Relaxed structures: 4H SiC(0001)A on P63/mmc MoTe2(0001)

4 cells of SiC(0001)A on 3 of MoTe2(0001), with [2-1-10] along [1-100]; the film is strained by −0.1% and −0.1% in the plane and +0.1% along its normal. The learned potential PET-MAD placed the film on the substrate, for up to three pairs of terminations. DFT then relaxed up to 6 Å on each side of the interface, with the rest of the substrate held and the rest of the film rigid, and the same atoms of each slab alone.

The strained slab of 4H SiC(0001)A alone (40 C and 40 Si atoms), relaxed in r2SCAN+rVV10:
80
Lattice="0 6.1415 0 -5.3187 -3.0708 0 0 0 38.4" pbc="T T F"
C -3.54 2.064 7.024
Si -4.33 0.697 8.101
Si -1.962 2.062 8.102
Si -4.33 3.429 8.104
C -5.314 -1.008 8.445
Si -1.769 -1.009 8.659
C -2.647 0.511 8.939
C -2.645 3.612 8.94
C -0.013 5.132 8.94
Si -5.314 -1.01 10.629
Si -2.655 0.527 10.797
Si -5.314 2.061 10.797
Si -2.656 3.595 10.797
C -3.561 -1.01 11.37
C -0.872 0.543 11.37
C -3.542 2.061 11.399
C -0.872 3.578 11.37
Si -3.543 -1.01 13.275
Si -0.883 0.526 13.275
Si -3.543 2.061 13.275
Si -0.883 3.596 13.275
C -5.316 -1.01 13.908
C -2.657 0.525 13.908
C -5.316 2.061 13.908
C -2.657 3.596 13.908
Si -5.318 -1.01 15.794
Si -2.658 0.526 15.794
Si -5.318 2.061 15.794
Si -2.658 3.596 15.794
C -4.432 -2.545 16.419
C -1.772 -1.01 16.419
C -4.432 0.525 16.419
C -1.772 2.061 16.419
Si -4.432 -2.545 18.312
Si -1.772 -1.009 18.312
Si -4.432 0.526 18.312
Si -1.772 2.062 18.312
C -5.318 -1.009 18.944
C -2.658 0.527 18.944
C -5.318 2.062 18.944
C -2.658 3.598 18.944
Si -5.317 -1.009 20.83
Si -2.658 0.526 20.83
Si -5.317 2.061 20.83
Si -2.658 3.597 20.83
C -3.544 -1.009 21.456
C -0.885 0.527 21.456
C -3.544 2.062 21.456
C -0.885 3.598 21.456
Si -3.543 -1.01 23.349
Si -0.883 0.526 23.349
Si -3.543 2.061 23.349
Si -0.883 3.596 23.349
C -5.316 -1.01 23.981
C -2.657 0.525 23.981
C -5.316 2.061 23.981
C -2.657 3.596 23.981
Si -5.318 -1.01 25.868
Si -2.658 0.526 25.868
Si -5.318 2.061 25.868
Si -2.658 3.596 25.868
C -4.432 -2.545 26.493
C -1.772 -1.01 26.493
C -4.432 0.525 26.493
C -1.772 2.061 26.493
Si -4.432 -2.547 28.387
Si -1.781 -1 28.388
Si -4.419 0.524 28.389
Si -1.781 2.047 28.389
C -2.66 0.525 28.991
C -0.011 2.078 28.995
C -2.639 3.596 28.996
C -0.012 5.112 28.995
Si -5.223 -1.178 30.898
Si -5.234 2.219 30.904
Si -2.844 3.601 30.907
Si -2.665 0.527 30.983
C -3.536 -0.986 31.415
C -0.917 0.527 31.407
C -3.537 2.042 31.402

The interface (40 C, 12 Mo, 40 Si and 24 Te atoms), relaxed in r2SCAN+rVV10:
116
Lattice="0 6.1415 0 -5.3187 -3.0708 0 0 0 67.2" pbc="T T F"
Te -3.551 -2.047 7.607
Te -1.778 1.024 7.607
Te -0.005 4.094 7.607
Mo -1.78 -1.023 9.397
Mo -3.553 2.048 9.397
Mo -0.007 2.048 9.397
Te -3.552 -2.047 11.191
Te -1.779 1.024 11.191
Te -0.006 4.094 11.191
Te -1.773 -1.024 14.668
Te -3.546 2.047 14.668
Te 0 2.047 14.668
Mo -3.546 -2.047 16.464
Mo -1.773 1.024 16.464
Mo 0 4.094 16.464
Te -1.773 -1.024 18.259
Te -3.546 2.047 18.259
Te 0 2.047 18.259
Te -3.546 -2.047 21.788
Te -1.773 1.024 21.788
Te 0 4.094 21.788
Mo -1.773 -1.024 23.583
Mo -3.546 2.047 23.583
Mo 0 2.047 23.583
Te -3.546 -2.047 25.379
Te -1.773 1.024 25.379
Te 0 4.094 25.379
Te -5.315 -1.012 28.876
Te -3.543 2.025 28.88
Te -1.74 5.112 28.879
Mo -5.306 1.012 30.7
Mo -1.755 1.02 30.685
Mo -3.535 4.089 30.653
Te -5.277 -1.092 32.473
Te -1.826 -1.023 32.467
Te -3.493 2.094 32.467
Si -2.602 -0.527 35.182
Si -0.011 1.053 35.183
Si -2.671 2.509 35.181
C -0.863 -0.454 35.647
C -3.48 0.966 35.641
C -0.942 2.523 35.647
C -3.535 4.082 35.632
Si -3.542 0.992 37.512
Si -0.886 2.564 37.514
Si -0.853 5.618 37.515
Si -3.534 4.082 37.575
C -4.432 -0.53 38.155
C -1.76 1.011 38.175
C -4.409 2.538 38.156
C -1.759 4.095 38.156
Si -4.423 -0.524 40.058
Si -1.76 1.011 40.053
Si -4.418 2.542 40.058
Si -1.758 4.084 40.058
C -3.533 1.011 40.686
C -0.873 2.546 40.686
C -3.533 4.081 40.686
C -0.873 5.617 40.686
Si -3.535 1.011 42.573
Si -0.875 2.546 42.573
Si -3.535 4.082 42.573
Si -0.875 5.617 42.573
C -5.308 -2.06 43.197
C -2.649 -0.525 43.197
C -5.308 1.011 43.197
C -2.649 2.546 43.197
Si -5.308 -2.059 45.09
Si -2.649 -0.524 45.09
Si -5.308 1.011 45.09
Si -2.649 2.547 45.09
C -3.535 1.012 45.722
C -0.875 2.547 45.722
C -3.535 4.083 45.722
C -0.875 5.618 45.722
Si -3.534 1.011 47.609
Si -0.875 2.547 47.609
Si -3.534 4.082 47.609
Si -0.875 5.617 47.609
C -4.42 -0.524 48.234
C -1.761 1.012 48.234
C -4.42 2.547 48.234
C -1.761 4.083 48.234
Si -4.419 -0.525 50.127
Si -1.759 1.011 50.127
Si -4.419 2.546 50.127
Si -1.759 4.082 50.127
C -3.533 1.011 50.759
C -0.873 2.546 50.759
C -3.533 4.081 50.759
C -0.873 5.617 50.759
Si -3.535 1.011 52.646
Si -0.875 2.546 52.646
Si -3.535 4.082 52.646
Si -0.875 5.617 52.646
C -5.308 -2.06 53.271
C -2.649 -0.525 53.271
C -5.308 1.011 53.271
C -2.649 2.546 53.271
Si -2.631 -0.494 55.161
Si -5.309 1.008 55.209
Si -0.029 1.008 55.161
Si -2.631 2.511 55.161
C -3.537 4.079 55.606
C -3.542 1.009 55.839
C -0.874 2.551 55.839
C -0.873 5.608 55.839
Si -3.533 4.082 57.388
Si -3.519 1.01 57.864
Si -0.886 2.531 57.865
Si -0.885 5.628 57.863
C -1.763 1.008 58.214
C -4.361 -0.631 58.306
C -4.361 2.653 58.308
C -1.887 4.08 58.31
Si -3.544 4.076 59.592

The strained slab of 4H SiC(0001)A alone (40 C and 40 Si atoms), relaxed in r2SCAN+rVV10:
80
Lattice="0 6.1415 0 -5.3187 -3.0708 0 0 0 38.4" pbc="T T F"
Si -2.62 -0.484 7.089
Si -0.043 1.008 7.092
Si -2.617 2.494 7.092
C -3.53 1.006 7.339
C -0.875 2.54 7.346
C -0.875 5.614 7.339
C -3.534 4.076 7.371
Si -3.549 1.007 9.227
Si -0.864 2.559 9.228
Si -0.866 5.599 9.227
Si -3.533 4.078 9.338
C -4.42 -0.525 9.886
C -1.759 1.008 9.897
C -4.421 2.539 9.886
C -1.756 4.079 9.886
Si -4.421 -0.523 11.79
Si -1.759 1.008 11.771
Si -4.421 2.538 11.79
Si -1.754 4.079 11.79
C -3.532 1.008 12.413
C -0.873 2.543 12.413
C -3.532 4.079 12.413
C -0.873 5.614 12.413
Si -3.534 1.008 14.299
Si -0.875 2.543 14.299
Si -3.534 4.079 14.299
Si -0.875 5.614 14.299
C -5.307 -2.063 14.924
C -2.648 -0.528 14.924
C -5.307 1.008 14.924
C -2.648 2.543 14.924
Si -5.307 -2.062 16.817
Si -2.648 -0.527 16.817
Si -5.307 1.009 16.817
Si -2.648 2.544 16.817
C -3.534 1.009 17.449
C -0.875 2.545 17.449
C -3.534 4.08 17.449
C -0.875 5.615 17.449
Si -3.534 1.008 19.335
Si -0.874 2.544 19.335
Si -3.534 4.079 19.335
Si -0.874 5.615 19.335
C -4.42 -0.526 19.961
C -1.76 1.009 19.961
C -4.42 2.544 19.961
C -1.76 4.08 19.961
Si -4.418 -0.527 21.854
Si -1.759 1.008 21.854
Si -4.418 2.543 21.854
Si -1.759 4.079 21.854
C -3.532 1.008 22.486
C -0.873 2.543 22.486
C -3.532 4.079 22.486
C -0.873 5.614 22.486
Si -3.534 1.008 24.373
Si -0.875 2.543 24.373
Si -3.534 4.079 24.373
Si -0.875 5.614 24.373
C -5.307 -2.063 24.997
C -2.648 -0.528 24.997
C -5.307 1.008 24.997
C -2.648 2.543 24.997
Si -2.63 -0.497 26.887
Si -5.308 1.006 26.936
Si -0.028 1.005 26.887
Si -2.63 2.508 26.887
C -3.536 4.076 27.332
C -3.541 1.006 27.566
C -0.873 2.548 27.566
C -0.872 5.606 27.566
Si -3.533 4.079 29.114
Si -3.518 1.008 29.59
Si -0.885 2.528 29.591
Si -0.885 5.625 29.59
C -1.762 1.005 29.941
C -4.361 -0.634 30.033
C -4.361 2.65 30.035
C -1.887 4.077 30.037
Si -3.543 4.073 31.319

The interface (40 C, 12 Mo, 40 Si and 24 Te atoms), relaxed in r2SCAN+rVV10:
116
Lattice="0 6.1415 0 -5.3187 -3.0708 0 0 0 64" pbc="T T F"
Te -3.551 -2.047 6.725
Te -1.778 1.024 6.725
Te -0.005 4.094 6.725
Mo -1.78 -1.023 8.515
Mo -3.553 2.048 8.515
Mo -0.007 2.048 8.515
Te -3.552 -2.047 10.309
Te -1.779 1.024 10.309
Te -0.006 4.094 10.309
Te -1.773 -1.024 13.787
Te -3.546 2.047 13.787
Te 0 2.047 13.787
Mo -3.546 -2.047 15.582
Mo -1.773 1.024 15.582
Mo 0 4.094 15.582
Te -1.773 -1.024 17.377
Te -3.546 2.047 17.377
Te 0 2.047 17.377
Te -3.546 -2.047 20.906
Te -1.773 1.024 20.906
Te 0 4.094 20.906
Mo -1.773 -1.024 22.702
Mo -3.546 2.047 22.702
Mo 0 2.047 22.702
Te -3.546 -2.047 24.497
Te -1.773 1.024 24.497
Te 0 4.094 24.497
Te -1.718 -0.928 27.927
Te -3.436 2.039 27.935
Te -5.274 -0.996 28.117
Mo -5.281 1.24 29.749
Mo -3.335 4.022 29.736
Mo -1.832 0.985 29.851
Te -5.169 -0.941 31.409
Te -3.722 2.166 31.676
Te -1.77 4.934 31.675
C -2.33 0.74 32.296
Si -2.21 0.713 34.127
Si -2.228 3.723 34.144
Si -4.862 -0.853 34.186
Si -4.878 2.219 34.169
C -3.083 -0.848 34.76
C -0.437 0.694 34.769
C -3.111 2.204 34.817
C -0.445 3.741 34.761
Si -3.089 -0.853 36.677
Si -0.432 0.686 36.683
Si -3.095 2.213 36.689
Si -0.436 3.75 36.679
C -4.862 -0.851 37.302
C -2.202 0.68 37.306
C -4.871 2.217 37.305
C -2.207 3.753 37.305
Si -4.859 -0.849 39.198
Si -2.2 0.686 39.198
Si -4.859 2.222 39.198
Si -2.2 3.757 39.198
C -3.973 0.686 39.823
C -1.314 2.221 39.823
C -3.973 3.757 39.823
C -1.314 5.292 39.823
Si -3.973 0.687 41.715
Si -1.314 2.222 41.715
Si -3.973 3.757 41.715
Si -1.314 5.293 41.715
C -4.859 -0.848 42.348
C -2.2 0.687 42.348
C -4.859 2.223 42.348
C -2.2 3.758 42.348
Si -4.859 -0.849 44.234
Si -2.199 0.687 44.234
Si -4.859 2.222 44.234
Si -2.199 3.757 44.234
C -3.086 -0.848 44.859
C -0.426 0.687 44.859
C -3.086 2.223 44.859
C -0.426 3.758 44.859
Si -3.084 -0.849 46.752
Si -0.424 0.686 46.752
Si -3.084 2.222 46.752
Si -0.424 3.757 46.752
C -4.857 -0.849 47.385
C -2.198 0.686 47.385
C -4.857 2.221 47.385
C -2.198 3.757 47.385
Si -4.859 -0.849 49.271
Si -2.2 0.686 49.271
Si -4.859 2.222 49.271
Si -2.2 3.757 49.271
C -3.973 0.686 49.896
C -1.314 2.221 49.896
C -3.973 3.757 49.896
C -1.314 5.292 49.896
Si -3.973 0.687 51.789
Si -1.314 2.222 51.789
Si -3.973 3.757 51.789
Si -1.314 5.293 51.789
C -4.859 -0.848 52.421
C -2.2 0.687 52.421
C -4.859 2.223 52.421
C -2.2 3.758 52.421
Si -4.842 -0.849 54.322
Si -2.208 0.672 54.32
Si -4.859 2.221 54.311
Si -2.208 3.772 54.32
C -3.085 -0.849 54.901
C -0.418 0.671 54.906
C -3.102 2.223 54.906
C -0.419 3.772 54.905
Si -0.51 0.827 56.822
Si -2.908 2.221 56.815
Si -0.516 3.605 56.817
Si -3.087 -0.849 56.89
C -4.837 -0.853 57.319
C -2.21 0.665 57.318
C -2.212 3.776 57.321

The strained slab of 4H SiC(0001)A alone (40 C and 40 Si atoms), relaxed in r2SCAN+rVV10:
80
Lattice="0 6.1415 0 -5.3187 -3.0708 0 0 0 38.4" pbc="T T F"
C -3.899 0.738 7.012
Si -4.683 -0.62 8.094
Si -2.332 0.737 8.095
Si -4.683 2.094 8.095
C -0.354 0.737 8.445
Si -2.126 3.807 8.688
C -3.003 -0.816 8.945
C -3.003 2.289 8.945
C -0.373 3.807 8.945
Si -0.354 0.736 10.626
Si -3.017 -0.791 10.809
Si -3.017 2.264 10.81
Si -0.344 3.807 10.809
C -4.795 -0.815 11.382
C -2.109 0.736 11.383
C -4.795 2.287 11.382
C -2.126 3.807 11.434
Si -4.785 -0.799 13.289
Si -2.126 0.737 13.289
Si -4.785 2.272 13.289
Si -2.126 3.807 13.289
C -3.9 0.736 13.914
C -1.24 2.272 13.914
C -3.9 3.807 13.914
C -1.24 5.343 13.914
Si -3.9 0.737 15.807
Si -1.24 2.273 15.807
Si -3.9 3.808 15.807
Si -1.24 5.343 15.807
C -4.786 -0.798 16.439
C -2.126 0.738 16.439
C -4.786 2.273 16.439
C -2.126 3.809 16.439
Si -4.785 -0.798 18.326
Si -2.126 0.737 18.326
Si -4.785 2.273 18.326
Si -2.126 3.808 18.326
C -3.012 -0.798 18.951
C -0.353 0.738 18.951
C -3.012 2.273 18.951
C -0.353 3.808 18.951
Si -3.01 -0.799 20.844
Si -0.351 0.737 20.844
Si -3.01 2.272 20.844
Si -0.351 3.808 20.844
C -4.784 -0.799 21.476
C -2.124 0.737 21.476
C -4.784 2.272 21.476
C -2.124 3.807 21.476
Si -4.785 -0.799 23.363
Si -2.126 0.737 23.363
Si -4.785 2.272 23.363
Si -2.126 3.807 23.363
C -3.9 0.736 23.988
C -1.24 2.272 23.988
C -3.9 3.807 23.988
C -1.24 5.343 23.988
Si -3.9 0.737 25.881
Si -1.24 2.273 25.881
Si -3.9 3.808 25.881
Si -1.24 5.343 25.881
C -4.786 -0.798 26.513
C -2.126 0.738 26.513
C -4.786 2.273 26.513
C -2.126 3.809 26.513
Si -4.768 -0.799 28.413
Si -2.135 0.722 28.412
Si -4.785 2.272 28.402
Si -2.135 3.822 28.411
C -3.012 -0.799 28.992
C -0.345 0.722 28.997
C -3.029 2.273 28.997
C -0.345 3.822 28.996
Si -0.437 0.877 30.913
Si -2.835 2.271 30.906
Si -0.443 3.656 30.909
Si -3.014 -0.799 30.981
C -4.763 -0.802 31.41
C -2.137 0.716 31.41
C -2.139 3.827 31.412
